Relaxed structures: amorphous Y55Hf20Zr20Si5 oxide

A learned potential made each cell by melting and quenching, and DFT then relaxed it at 0 K.

A cell of the glass, with its volume free (Hf7O62Si2Y20Zr7), relaxed in r2SCAN+rVV10:
98
Lattice="10.9538 0 0 0 10.9538 0 0 0 10.9538" pbc="T T T"
O 3.991 6.921 0.101
O 6.331 7.948 0.547
Y 10.379 9.204 0.498
O 3.673 9.858 0.586
O 1.597 1.36 0.673
Y 7.925 4.07 0.653
O 1.077 6.162 0.84
O 9.587 5.461 0.95
O 6.33 2.625 1.04
Y 2.309 3.868 0.991
Y 10.69 2.173 1.311
Y 2.351 7.828 1.393
O 3.899 2.201 1.478
O 9.696 0.065 1.638
Zr 5.356 6.305 1.643
Y 7.569 0.757 1.827
O 4.028 4.824 1.898
O 1.289 9.726 1.977
Y 2.935 0.274 2.091
O 9.849 8.098 2.262
O 8.826 2.645 2.52
O 0.654 4.078 2.505
Hf 10.783 5.943 2.58
O 4.181 7.554 2.748
Zr 5.141 3.196 2.783
O 6.546 4.799 2.79
O 6.88 9.894 2.913
O 1.362 7.164 3.494
Y 10.685 10.159 3.513
O 6.032 1.542 3.582
O 0.104 1.517 3.702
O 9.044 5.946 3.653
Y 8.107 8.196 3.721
O 4.01 10.441 3.753
Si 9.513 2.062 3.883
O 8.741 0.677 4.257
O 4.03 3.63 4.486
Y 3.317 8.514 4.526
Hf 5.872 10.628 4.504
Zr 7.592 5.053 4.673
O 6.708 6.82 4.867
O 9.849 8.618 4.894
O 9.217 3.219 4.955
O 1.384 9.605 5.027
O 0.298 5.622 5.291
Y 2.447 4.906 5.389
Hf 0.504 7.675 5.463
O 7.392 9.6 5.542
O 4.866 9.168 5.886
O 6.621 3.886 6.079
O 2.489 7.103 6.162
O 6.019 0.823 6.341
Y 8.195 0.732 6.399
O 3.39 1.133 6.427
Y 4.803 2.748 6.376
O 1.223 3.267 6.388
Zr 10.311 4.215 6.413
Y 1.377 0.574 6.462
O 8.642 5.402 6.531
Y 6.488 7.918 6.779
O 10.211 10.897 7.02
O 3.477 4.337 7.345
O 0.271 8.089 7.441
O 8.905 2.787 7.531
Y 4.444 10.566 7.541
Hf 7.499 4.328 7.936
O 2.335 9.958 7.865
O 8.257 8.185 7.959
O 0.019 4.65 8.245
O 6.405 6.087 8.217
Hf 9.834 9.29 8.299
Zr 2.142 7.818 8.399
O 1.253 1.704 8.54
Hf 1.829 3.684 8.511
O 8.181 0.185 8.58
O 4.199 7.873 8.625
O 5.975 3.207 8.844
O 6.101 9.515 8.972
Y 9.986 1.648 9.065
O 2.048 5.877 9.093
Y 4.497 5.498 9.251
O 4.109 0.733 9.454
O 8.651 5.008 9.537
Si 7.299 10.392 9.711
O 10.728 10.556 9.685
Y 7.805 7.09 9.884
O 10.084 7.529 9.854
Y 1.998 10.927 9.906
O 3.472 3.57 9.99
Zr 10.76 5.596 10.165
O 1.698 8.624 10.201
Zr 5.052 2.188 10.405
O 0.673 3.668 10.44
O 8.364 9.368 10.378
Hf 4.832 8.696 10.471
O 6.529 0.384 10.766
O 9.031 2.298 10.843
O 6.233 5.387 10.915

A cell of the glass, with its volume free (Hf7O62Si2Y20Zr7), relaxed in r2SCAN+rVV10:
98
Lattice="10.9795 0 0 0 10.9795 0 0 0 10.9795" pbc="T T T"
Zr 2.342 2.52 0.173
Y 6.777 4.14 0.245
O 2.111 9.446 0.488
O 0.25 2.832 0.726
Y 7.373 7.364 0.71
Zr 8.408 1.258 0.805
O 1.547 0.834 0.996
O 2.325 7.065 1.027
O 4.92 10.206 0.96
O 6.577 2.119 1.171
O 9.99 10.948 1.224
O 3.953 1.899 1.283
O 2.602 4.349 1.291
Si 1.59 8.375 1.641
Zr 4.12 5.959 1.717
O 5.292 7.609 1.674
O 10.95 8.534 1.666
Y 10.064 4.437 1.827
O 8.089 5.462 1.845
O 5.56 4.601 2.143
Y 3.166 10.898 2.078
Hf 0.225 1.366 2.447
O 7.765 0.082 2.532
O 9.25 2.272 2.517
O 7.81 8.413 2.527
Hf 9.427 9.498 2.754
Y 6.047 9.665 2.947
Y 5.263 2.521 2.986
O 0.344 5.717 3.024
O 2.288 8.918 2.988
O 0.505 3.083 3.327
Zr 1.952 4.41 3.442
O 3.194 6.027 3.492
O 1.8 0.653 3.707
O 10.282 0.085 3.809
O 4.677 0.515 3.831
Y 7.229 5.316 3.851
Zr 8.488 1.318 4.219
O 3.426 3.064 4.192
O 7.127 2.955 4.267
O 10.059 8.414 4.382
O 5.47 6.425 4.534
Y 1.124 9.645 4.754
O 7.94 10.472 5.047
O 9.048 4.905 5.073
Y 10.808 6.36 5.066
O 5.62 9.125 5.071
Hf 3.025 1.309 5.229
O 7.651 7.424 5.348
O 1.551 4.944 5.424
Si 6.042 7.617 5.497
Y 3.412 6.307 5.732
O 9.535 1.975 5.823
O 1.691 7.725 5.778
O 2.759 10.42 6.008
Hf 8.93 8.798 6.318
Y 6.244 0.048 6.455
Zr 8.521 3.629 6.536
O 10.788 9.719 6.535
O 4.482 1.5 6.727
O 1.614 1.834 6.674
O 5.167 7.314 6.844
O 7.087 2.073 6.902
O 3.985 4.44 7.111
O 10.205 7.273 7.087
O 6.847 4.664 7.274
Y 10.612 0.713 7.408
Y 1.833 3.953 7.351
Hf 5.486 3.157 7.577
O 8.375 10.388 7.595
Zr 1.261 8.23 7.796
O 9.977 3.924 7.937
O 7.78 7.906 7.935
O 1.855 6.149 8.039
Y 3.187 10.857 8.128
O 5.56 10.554 8.546
Y 5.894 6.39 8.642
O 1.072 10.316 8.607
O 3.107 8.656 8.689
Y 9.442 6.752 9.122
Hf 7.379 9.556 9.178
O 10.259 1.258 9.522
O 5.675 3.111 9.535
O 1.506 3.659 9.533
O 0.402 7.795 9.628
O 3.295 1.392 9.711
Hf 10.394 3.253 9.847
O 7.537 5.838 10.019
O 6.1 8.193 9.992
Y 1.686 5.869 10.21
O 7.437 0.162 10.446
O 8.825 8.63 10.4
O 4.299 6.093 10.486
Y 0.079 9.941 10.515
Y 5.337 1.032 10.587
O 10.511 5.265 10.599
Y 4.066 8.446 10.693
O 8.69 3.161 10.933

A cell of the glass, with its volume free (Hf8O64SiY20Zr8), relaxed in r2SCAN+rVV10:
101
Lattice="10.9977 0 0 0 10.9977 0 0 0 10.9977" pbc="T T T"
O 5.728 0.574 0.135
Hf 0.685 2.492 0.143
Hf 2.153 5.701 0.344
O 0.586 8.686 0.309
O 4.257 5.659 0.64
O 2.271 3.733 0.786
Zr 7.343 7.934 0.855
O 3.737 9.481 0.885
O 0.121 5.503 1.04
Y 7.412 1.785 1.176
Y 1.816 10.385 1.166
O 2.904 1.32 1.455
O 5.092 2.877 1.506
O 8.205 3.752 1.544
Zr 4.276 7.624 1.456
O 9.055 8.889 1.486
Zr 10.494 7.467 1.618
Y 6.134 4.801 1.801
O 10.861 2.473 2
O 2.362 6.996 1.995
O 8.711 6.364 2.061
O 6.401 9.509 2.203
Y 4.764 0.087 2.265
O 8.752 0.416 2.308
O 6.032 6.988 2.327
Zr 3.312 3.204 2.544
Y 10.113 4.52 2.946
O 0.367 10.379 2.932
O 6.491 1.154 3.318
O 4.034 4.986 3.316
O 3.106 10.086 3.337
Zr 10.23 1.174 3.441
O 0.11 6.829 3.536
O 1.401 4.105 3.673
Hf 7.523 10.278 3.743
O 6.773 4.474 4.023
Y 7.525 6.648 4.029
Y 2.191 6.123 4.084
O 8.533 8.577 4.188
O 3.435 2.223 4.269
O 9.562 2.928 4.284
Zr 1.589 10.321 4.543
O 0.884 1.227 4.801
Y 7.522 2.51 4.905
O 8.768 0.453 5.02
O 9.214 5.722 5.184
O 5.843 7.012 5.327
O 6.037 10.195 5.29
Hf 1.818 2.949 5.377
Y 5.059 4.871 5.439
Y 10.304 7.806 5.361
O 1.882 8.118 5.429
O 10.926 9.858 5.859
O 2.868 4.761 5.951
O 5.711 2.705 6.184
O 2.877 10.37 6.318
Y 4.704 0.754 6.548
Hf 6.016 8.525 6.638
Si 2.647 8.771 6.738
O 0.468 3.813 6.786
O 8.143 8.842 6.776
Zr 9.746 4.874 6.924
Zr 9.354 10.533 6.948
O 2.719 2.023 6.987
O 8.302 3.223 7.121
O 3.991 8.014 7.142
O 10.562 6.821 7.314
O 5.702 5.112 7.504
O 7.79 0.652 7.852
O 10.422 1.06 7.906
Hf 6.154 3.323 8.13
O 1.854 9.021 8.143
O 5.424 10.038 8.074
Y 2.373 4.095 8.167
Y 1.542 0.537 8.304
O 6.385 7.504 8.301
O 5.297 1.517 8.617
O 8.779 5.393 8.578
Y 8.486 7.622 8.62
O 10.043 9.394 8.671
Hf 8.97 2.163 8.812
Y 0.605 7.579 9.232
O 4.376 3.924 9.285
Hf 6.662 10.976 9.426
O 1.91 2.417 9.5
O 1.29 5.428 9.503
Y 5.265 6.09 9.555
Y 3.898 9.124 9.566
O 7.372 3.192 9.746
O 2.997 0.024 9.805
O 10.19 3.198 10.06
O 2.907 7.273 10.182
O 7.61 9.282 10.161
O 8.41 0.862 10.346
Y 3.992 1.995 10.46
O 9.589 7.198 10.535
O 0.394 0.553 10.845
Y 8.979 5.001 10.759
O 5.448 8.009 10.833
Y 9.7 10.085 10.774
O 7.006 5.978 10.932

A cell of the glass, with its volume free (Hf7O62Si2Y20Zr7), relaxed in r2SCAN+rVV10:
98
Lattice="10.7671 0 0 0 10.7671 0 0 0 10.7671" pbc="T T T"
Y 10.399 1.306 0.148
O 0.93 10.125 0.139
O 7.413 3.373 0.256
Y 0.626 5.048 0.423
Y 7.147 6.561 0.371
O 10.081 3.38 0.7
O 7.073 8.751 0.744
Y 5.032 9.694 0.698
Hf 5.438 3.751 0.766
Zr 0.188 8.352 0.86
O 3.811 2.61 1.107
Si 2.215 10.588 1.266
O 6.272 0.656 1.391
Y 3.398 6.821 1.371
O 1.308 1.142 1.742
O 5.113 5.486 1.744
Hf 7.985 10.419 1.711
O 2.016 9.031 1.962
O 2.136 5.029 2.093
O 9.343 8.924 2.101
O 9.211 1.211 2.302
Y 8.484 3.582 2.332
O 8.051 5.812 2.267
O 10.75 6.754 2.285
O 3.569 0.117 2.405
O 4.704 8.187 2.478
Y 2.284 2.867 2.69
O 6.242 3.275 2.672
Hf 8.987 7.26 3.226
Y 5.371 1.299 3.316
O 10.756 3.774 3.806
O 6.36 9.693 3.782
Y 1.255 5.889 3.946
Si 5.43 8.317 3.922
O 3.899 3.006 4.085
Y 10.42 1.287 4.208
Y 5.413 4.877 4.182
O 0.341 10.045 4.235
Y 2.533 9.962 4.154
O 6.407 7.05 4.3
O 7.414 1.159 4.42
O 1.922 1.425 4.566
O 3.425 5.912 4.724
O 7.953 4.379 4.816
O 9.875 6.457 4.815
O 8.686 8.659 4.79
O 1.558 7.953 4.919
O 4.218 8.549 5.017
O 4.42 0.51 5.483
Hf 7.613 10.207 5.502
Hf 9.877 4.567 5.639
Hf 3.356 2.172 5.913
Zr 10.671 8.979 5.947
O 9.45 0.103 6.127
Y 7.398 2.598 6.088
O 9.656 2.617 6.127
O 5.314 3.289 6.051
O 1.056 5.3 6.191
Zr 2.94 7.235 6.239
Y 7.633 6.94 6.387
O 6.51 8.932 6.723
O 1.421 2.691 6.814
O 5.816 5.866 6.953
O 0.971 10.444 7.029
O 6.869 0.67 7.182
O 9.017 5.404 7.317
O 9.21 8.335 7.316
Hf 5.049 10.355 7.346
Zr 10.755 1.421 7.49
O 1.208 7.921 7.476
O 3.786 8.729 7.626
O 3.54 3.183 7.825
O 3.339 5.886 7.843
Zr 1.886 4.438 7.919
Zr 5.307 4.203 8.02
O 3.528 0.676 8.053
O 7.132 3.348 8.153
Y 10.34 6.923 8.625
Y 5.055 7.225 8.686
Y 2.045 9.766 8.801
O 9.334 1.899 8.904
O 0.205 4.759 8.926
O 7.209 7.301 8.988
Y 7.999 9.239 9.056
O 1.188 1.321 9.224
Y 8.865 4.127 9.33
O 5.862 10.226 9.282
Y 7.018 1.505 9.532
O 5.149 2.606 9.696
Zr 3.162 2.062 9.78
O 5.562 5.246 9.874
O 9.896 8.611 9.932
O 2.292 3.859 10.007
O 9.215 5.958 10.477
O 4.238 7.899 10.521
O 8.491 0.144 10.632
O 1.369 7.056 10.605
O 3.212 0.059 10.681

A cell of the glass, with its volume free (Hf7O62Si2Y20Zr7), relaxed in r2SCAN+rVV10:
98
Lattice="11.0375 0 0 0 11.0375 0 0 0 11.0375" pbc="T T T"
Y 7.12 5.501 0.03
O 1.315 6.74 0.087
Y 10.88 0.068 0.206
O 5.92 3.11 0.448
O 8.819 11.01 0.609
Hf 5.08 8.66 0.818
O 3.576 4.19 1.021
O 6.72 7.547 0.984
Y 7.107 1.091 1.076
Hf 2.093 2.641 1.083
O 3.619 7.185 1.149
Zr 1.669 8.496 1.124
O 9.75 3.3 1.241
Y 8.516 8.869 1.248
Y 11.022 5.507 1.617
O 10.934 9.328 1.71
O 5.951 10.291 1.723
O 0.696 1.336 1.813
O 3.287 9.519 1.944
O 6.685 4.915 2.219
Hf 5.091 3.676 2.272
O 9.394 6.773 2.376
O 1.153 3.843 2.54
O 3.419 2.207 2.642
O 1.23 7.166 2.742
O 6.034 1.93 2.894
Hf 10.457 2.537 2.963
Y 4.352 0.093 3.202
O 8.713 1.561 3.165
O 8.383 9.189 3.321
Y 3.329 7.241 3.516
O 4.065 5.102 3.572
Y 8.153 5.578 3.686
Y 10.494 8.368 3.675
O 9.897 4.305 3.926
O 4.762 8.911 4.217
Y 2.405 3.61 4.332
Zr 7.334 1.757 4.556
O 0.511 2.38 4.796
Y 6.945 9.233 4.831
O 6.918 6.833 5.043
O 0.052 9.949 5.015
O 3.125 0.217 5.125
O 5.726 0.528 5.091
O 7.028 3.681 5.057
O 2.048 7.881 5.281
O 4.225 3.17 5.446
Y 5.342 5.11 5.47
O 8.194 0.003 5.589
O 9.379 7.82 5.57
Y 1.107 0.591 5.913
O 1.529 4.866 5.953
Y 10.51 4.027 6.086
Y 3.633 9.211 6.112
O 4.085 6.619 6.28
Zr 4.322 1.479 6.472
O 8.899 2.279 6.451
O 8.853 5.235 6.662
Hf 7.959 6.973 6.839
Zr 10.718 9.088 6.783
Si 8.831 0.684 6.918
Hf 2.136 6.575 6.903
O 6.334 8.661 7.184
O 10.289 0.127 7.303
O 2.46 1.783 7.319
O 1.563 9.946 7.284
O 6.343 5.522 7.391
O 0.321 7.306 7.497
Y 7.432 3.639 7.592
O 4.524 10.767 7.689
O 5.54 2.391 7.912
O 8.944 8.7 7.867
O 7.775 0.578 8.128
O 3.186 8.128 8.07
O 10.751 4.158 8.444
Y 5.14 7.14 8.376
O 2.105 5.712 8.784
Zr 6.288 10.417 8.762
Y 1.728 3.201 8.854
O 7.772 6.849 9.075
Y 2.837 10.116 9.054
O 3.731 3.995 9.367
Y 0.007 6.338 9.411
Si 8.522 8.28 9.375
O 7.918 3.564 9.693
Zr 4.853 2.459 9.899
O 0.101 1.859 9.97
O 4.78 9.141 9.955
O 7.457 9.298 10.012
O 5.893 0.676 10.233
Zr 9.852 3.436 10.252
O 5.079 6.074 10.267
O 9.796 8.171 10.337
O 3.03 1.657 10.488
O 1.437 9.726 10.57
Hf 3.124 5.585 10.681
O 9.634 5.417 10.815
O 1.262 4.125 10.901

A cell of the glass, with its volume free (Hf7O64Si2Y20Zr8), relaxed in r2SCAN+rVV10:
101
Lattice="11.2437 0 0 0 11.2437 0 0 0 11.2437" pbc="T T T"
O 8.549 6.707 0.138
Hf 0.09 10.225 0.102
Zr 8.62 0.819 0.336
Y 8.431 4.569 0.431
Zr 3.172 5.489 0.447
O 4.568 7.085 0.424
O 10.697 8.342 0.398
Y 0.298 3.113 0.802
O 6.863 0.316 0.863
O 2.426 2.646 0.993
O 1.236 5.302 1.113
O 4.442 10.136 1.135
O 0.528 0.673 1.225
O 6.813 8.302 1.294
O 1.781 9.521 1.309
O 9.531 10.52 1.383
Y 2.753 0.404 1.724
Y 8.938 8.415 1.745
O 9.355 2.083 1.787
O 10.134 4.547 2.03
O 4.054 4.823 2.105
O 4.402 1.54 2.671
O 7.638 5.188 2.826
Y 5.286 8.888 2.764
Si 1.66 9.119 2.887
Y 10.499 0.433 3.134
Y 2.988 3.222 3.085
O 1.764 7.538 3.11
Y 0.225 5.88 3.298
Zr 9.012 3.531 3.382
O 0.29 9.756 3.449
O 9.796 7.413 3.526
O 2.97 9.932 3.537
Y 5.498 5.367 3.618
O 1.726 1.292 3.825
O 5.961 10.653 3.829
O 1.166 4.021 4.026
O 4.467 7.227 4.028
Zr 5.706 1.393 4.114
O 7.31 2.646 4.108
O 7.181 8.196 4.178
O 9.084 10.407 4.256
O 10.103 2.176 4.558
O 4.525 3.693 4.637
Hf 8.255 6.481 4.557
O 9.65 4.886 4.748
Hf 7.418 9.97 5.215
Y 2.687 7.51 5.272
Hf 2.531 11.232 5.29
O 6.711 5.498 5.439
Y 10.597 8.889 5.443
O 4.196 1.291 5.528
O 0.532 6.796 5.472
Zr 0.688 2.714 5.588
O 1.602 9.412 5.676
O 6.84 0.605 5.894
Y 8.186 2.469 6.335
O 1.176 0.947 6.369
O 8.807 6.845 6.457
Zr 4.167 3.423 6.647
O 8.697 9.518 6.647
O 2.192 3.992 6.684
Y 10.537 5.592 6.82
O 10.634 3.381 6.96
O 6.065 2.593 7.128
O 3.516 10.692 7.061
O 6.078 9.747 7.248
Hf 5.244 0.523 7.314
O 2.896 7.579 7.43
Y 6.918 5.805 7.518
O 9.146 1.125 7.721
O 4.776 4.993 7.708
O 10.988 9.546 7.651
Y 1.887 9.47 7.892
O 8.186 4.09 7.986
O 3.846 2.046 8.247
Hf 9.361 10.484 8.263
Y 2.548 5.71 8.41
O 0.37 5.982 8.612
Si 6.408 9.205 8.744
O 6.506 7.551 8.887
Y 10.11 2.761 9.013
O 6.139 0.687 9.105
Y 6.262 3.034 9.375
O 7.829 9.709 9.372
O 5.179 9.525 9.81
O 0.871 2.425 9.955
O 1.413 9.657 9.976
O 10.03 0.087 10.123
Zr 2.906 2.263 10.112
O 3.261 4.347 10.066
O 2.248 6.897 10.414
O 8.221 2.531 10.461
O 6.536 5.079 10.545
O 10.289 4.361 10.6
O 3.185 0.311 10.702
Y 0.01 6.424 10.699
Hf 5.282 0.201 10.917
O 4.946 2.203 10.892
Zr 6.529 7.073 10.944
Y 3.271 8.872 10.941
